Relaxed structures from a DFT study of these cases:
- a Si dangling bond (backed by three N) with Sb in place of the Si near the interface of SiO2 on Si3N4
- a Si dangling bond (backed by three N) near the interface of SiO2 on Si3N4

They can include metastable forms and reference structures, such as a clean host or a free molecule. Learned potentials proposed many of the starting structures, and made any amorphous part.

A periodic cell (H10N81O75SbSi96, charge +2), relaxed in HSE06:
263
Lattice="11.3 0 0 0 11.3 0 0.0291 0.0511 25.4063" pbc="T T T"
O 6.304 10.179 0.124
Si 6.862 8.656 0.227
N 1.796 6.506 0.345
Si 3.199 9.762 0.271
O 10.482 10.618 0.322
O 9.003 5.908 0.364
N 10.716 7.898 0.435
Si 9.638 2.301 0.683
O 4.979 5.974 0.804
N 4.185 8.415 0.804
N 1.665 9.294 0.857
O 11.074 3.007 0.982
N 3.765 11.187 1.044
Si 1.141 2.075 1.063
Si 6.11 4.848 1.066
Si 5.498 10.96 1.241
N 8.288 3.132 1.267
Si 3.469 3.876 1.318
Si 10.008 6.639 1.387
N 6.255 1.084 1.589
O 2.545 2.589 1.689
N 5.078 3.563 1.719
N 9.264 0.921 1.84
N 6.613 8.016 1.838
Si 10.611 11.163 1.866
Si 7.766 1.635 2.041
N 11.21 5.549 2.002
Si 1.528 6.173 1.959
N 0.661 0.929 2.221
N 2.719 5.008 2.346
Si 5.022 8.486 2.347
N 7.094 5.323 2.426
Si 1.282 9.223 2.54
Si 5.513 2.204 2.685
Si 8.027 3.931 2.768
N 10.97 9.81 2.849
N 5.186 10.126 2.783
Si 3.727 11.076 2.817
Si 7.391 6.96 2.927
N 9.142 7.123 2.893
H 10.26 9.088 2.911
N 1.467 7.583 3.092
N 7.067 2.58 3.389
Si 10.984 4.631 3.425
H 3.547 7.076 3.539
N 2.362 10.239 3.457
N 4.289 1.312 3.597
N 9.489 3.874 3.702
N 4.39 7.601 3.714
Si 0.69 1.729 3.82
N 0.886 3.454 3.758
Si 2.385 4.281 3.845
H 9.683 1.71 3.998
N 10.465 1.302 4.481
Si 9.636 6.698 4.509
N 11.143 5.991 4.642
N 6.835 7.428 4.595
N 2.404 5.707 4.736
Si 1.3 6.932 4.717
N 1.951 1.168 4.909
Si 3.512 1.901 5.047
N 3.453 3.576 5.014
Si 1.865 10.74 5.028
H 7.414 2.465 5.095
N 8.402 5.539 5.113
Si 5.258 7.309 5.133
Si 9.034 4.003 5.405
N 0.338 10.382 5.663
Si 10.292 0.281 5.777
N 9.274 7.742 5.85
N 8.051 2.679 5.883
Si 7.787 6.844 5.921
Si 3.284 5.041 5.966
N 4.806 5.854 6.094
N 3.055 10.039 6.124
H 10.839 4.959 6.344
N 1.813 7.667 6.254
N 8.935 10.629 6.278
N 4.288 1.54 6.584
N 10.159 4.261 6.626
N 5.132 8.568 6.636
Si 3.282 8.462 6.809
Sb 4.66 10.912 6.846
Si 9.355 9.033 6.895
N 10.741 0.8 7.32
N 2.278 5.138 7.383
Si 5.781 5.29 7.443
N 6.989 6.558 7.402
Si 0.376 10.603 7.37
Si 7.473 2.497 7.452
N 6.063 3.535 7.595
N 6.643 0.61 7.77
Si 1.818 6.742 7.78
N 7.785 9.097 7.802
Si 8.027 10.814 7.759
Si 6.433 8.107 7.988
N 10.784 9.252 7.955
N 1.662 0.168 8.12
Si 4.696 2.538 8.076
N 0.582 3.11 8.248
Si 10.248 3.751 8.213
N 3.218 7.619 8.307
Si 0.54 1.446 8.413
N 8.884 2.667 8.464
Si 1.95 4.016 8.625
N 3.27 3.032 8.841
N 4.238 10.729 8.798
N 4.929 5.497 8.88
N 0.591 6.916 8.969
N 8.813 11.213 9.195
Si 5.637 0.293 9.335
Si 0.241 8.57 9.325
Si 2.57 10.925 9.447
Si 4.328 6.971 9.484
N 5.665 8.093 9.533
Si 9.4 1.473 9.61
N 10.228 4.787 9.576
H 5.313 4.938 9.633
N 5.124 1.833 9.665
N 1.694 9.5 9.864
N 11.085 1.228 9.965
H 9.338 4.898 10.04
N 1.713 4.777 10.157
Si 0.245 5.682 10.221
Si 3.571 2.27 10.409
N 6.488 10.611 10.356
N 2.419 0.967 10.641
Si 8.056 11.189 10.734
N 10.902 8.656 10.904
Si 5.894 9.098 10.927
N 8.452 1.585 11.009
N 3.861 6.46 11.047
H 8.806 7.01 11.038
Si 0.638 0.834 11.392
Si 2.928 4.983 11.358
Si 1.177 9.177 11.481
N 3.689 3.444 11.69
N 11.167 6.216 11.838
Si 9.97 7.507 11.787
N 4.487 9.134 11.94
O 7.097 8.721 11.962
Si 3.768 7.601 12.348
N 0.974 10.655 12.265
N 8.729 10.759 12.257
N 2.039 7.972 12.387
Si 9.1 1.175 12.531
N 10.806 1.583 12.598
O 2.225 5.374 12.772
O 5.599 4.72 12.936
Si 1.153 6.579 12.943
Si 7.475 9.921 13.047
N 6.114 11.033 13.043
Si 4.539 3.507 13.266
N 9.604 8.135 13.331
Si 4.636 10.216 13.345
O 3.288 11.102 13.502
O 5.418 2.207 13.569
H 10.215 8.909 13.569
O 8.044 1.631 13.69
N 4.652 7.022 13.766
Si 1.73 10.726 13.8
Si 6.01 5.932 13.935
O 7.448 6.734 13.9
Si 6.516 1.122 13.975
Si 0.137 1.868 14.151
O 1.195 3.071 14.204
O 0.846 6.865 14.512
Si 8.411 7.908 14.547
O 0.947 0.546 14.61
O 3.602 3.704 14.605
O 1.545 9.392 14.65
N 7.587 9.422 14.682
N 4.866 9.518 14.91
O 10.255 2.121 15.191
O 6.2 5.128 15.332
Si 4.525 7.892 15.264
Si 2.251 3.275 15.437
O 6.394 0.507 15.478
Si 1.54 8.003 15.466
Si 6.294 10.169 15.663
O 3.055 7.604 15.839
O 9.124 7.731 15.972
O 2.419 1.86 16.254
O 5.656 7.373 16.322
O 1.547 4.363 16.454
Si 6.343 5.94 16.725
Si 10.241 1.971 16.799
O 10.522 5.788 16.842
O 0.817 8.245 16.871
O 8.748 1.547 17.16
O 0.087 0.946 17.266
O 7.836 6.069 17.335
Si 9.309 6.766 17.256
O 6.143 9.945 17.263
Si 1.691 0.886 17.391
Si 0.226 4.653 17.402
O 10.596 3.354 17.507
O 1.969 10.566 17.488
O 5.467 5.119 17.756
Si 1.214 9.247 18.101
O 4.675 2.792 18.4
Si 7.969 1.784 18.546
O 7.27 3.243 18.589
Si 5.827 10.768 18.635
O 6.839 0.689 18.7
O 2.259 1.567 18.745
O 9.656 7.498 18.669
O 11.088 9.685 18.733
O 4.376 0.163 18.773
Si 5.799 3.903 18.752
O 0.606 5.067 18.898
Si 3.822 1.639 19.152
O 2.096 8.388 19.179
Si 9.97 8.84 19.546
O 9.047 1.503 19.706
O 8.553 9.572 19.775
O 6.026 9.838 19.948
O 5.747 4.622 20.19
O 3.841 6.563 20.212
Si 0.737 4.967 20.5
Si 2.506 7.463 20.464
O 3.913 2.102 20.696
O 1.831 3.805 20.754
O 1.314 6.438 20.915
Si 7.368 9.85 20.857
Si 4.84 5.613 21.084
O 10.593 8.751 21.056
Si 8.96 0.999 21.237
O 10.645 4.557 21.284
Si 3.135 3.245 21.524
O 7.662 11.331 21.494
O 10.231 0.076 21.61
O 2.869 8.459 21.704
O 8.951 2.414 22.031
O 3.992 4.548 21.971
O 5.788 6.536 21.992
O 7.266 8.725 22.02
Si 10.826 9.97 22.124
Si 10.026 3.563 22.443
O 1.103 10.274 22.359
O 2.662 2.479 22.844
Si 6.805 7.416 22.866
Si 2.174 9.214 22.932
O 11.268 2.703 23.001
O 8.089 6.514 23.287
O 10.122 9.479 23.497
Si 1.389 2.964 23.671
O 9.309 4.334 23.688
O 1.434 4.643 23.758
O 1.266 8.157 23.776
O 3.665 6.579 24.006
O 3.205 9.838 24.038
Si 8.325 5.38 24.423
N 6.108 7.808 24.394
Si 2.529 5.533 24.565
H 9.576 1.844 24.727
O 1.469 1.924 24.919
O 6.906 4.805 25.02
Si 4.694 7.2 25.123
Si 9.949 9.295 25.077
O 3.348 4.277 25.184
Si 1.065 8.012 25.36
O 8.441 8.906 25.387
